Relaxed structures: Im-3m Mo(111) on Fm-3m Ni(111)

1 cell of Mo(111) on 3 of Ni(111), with [1-10] along [1-21]; the film is strained by −4.6% and −4.6% in the plane and +4.5% along its normal. The learned potential PET-MAD placed the film on the substrate, for up to three pairs of terminations. DFT then relaxed up to 6 Å on each side of the interface, with the rest of the substrate held and the rest of the film rigid, and the same atoms of each slab alone.

The interface (Mo13Ni18), relaxed in r2SCAN+rVV10:
31
Lattice="0 4.2486 0 -3.6794 -2.1243 0 0 0 36" pbc="T T F"
Ni -2.453 -1.416 6.565
Ni -1.226 0.708 6.565
Ni 0 2.832 6.565
Ni -1.226 -0.708 8.568
Ni -2.453 1.416 8.568
Ni 0 1.416 8.568
Ni -2.453 0 10.571
Ni 0 0 10.571
Ni -1.226 2.124 10.571
Ni -3.678 0.708 12.55
Ni -1.225 0.707 12.573
Ni -2.451 2.832 12.568
Ni -2.457 1.405 14.55
Ni -3.676 -0.698 14.55
Ni -1.207 3.533 14.551
Ni -3.664 -2.087 16.564
Ni -2.414 -0.033 16.574
Ni -1.255 2.103 16.563
Mo -0.007 2.84 18.506
Mo -2.462 -1.416 19.198
Mo -1.226 0.722 20.187
Mo -0.007 2.833 21.157
Mo -2.458 -1.413 22.091
Mo -1.232 0.71 23.06
Mo -0.011 2.824 24.008
Mo -2.464 2.823 24.993
Mo -1.237 0.699 25.918
Mo -0.01 2.822 26.878
Mo -2.462 2.823 27.876
Mo -1.236 0.696 28.725
Mo -0.005 2.819 29.498

The strained slab of Im-3m Mo(111) alone (Mo13), relaxed in r2SCAN+rVV10:
13
Lattice="0 4.2486 0 -3.6794 -2.1243 0 0 0 24" pbc="T T F"
Mo -0.005 2.836 6.515
Mo -2.459 -1.414 7.292
Mo -1.226 0.722 8.109
Mo -0.006 2.835 9.119
Mo -2.456 -1.409 10.051
Mo -1.229 0.717 11.044
Mo -0.007 2.834 11.995
Mo -2.46 -1.416 12.98
Mo -1.234 0.708 13.906
Mo -0.006 2.831 14.865
Mo -2.458 -1.417 15.864
Mo -1.232 0.706 16.712
Mo -0.002 2.829 17.486
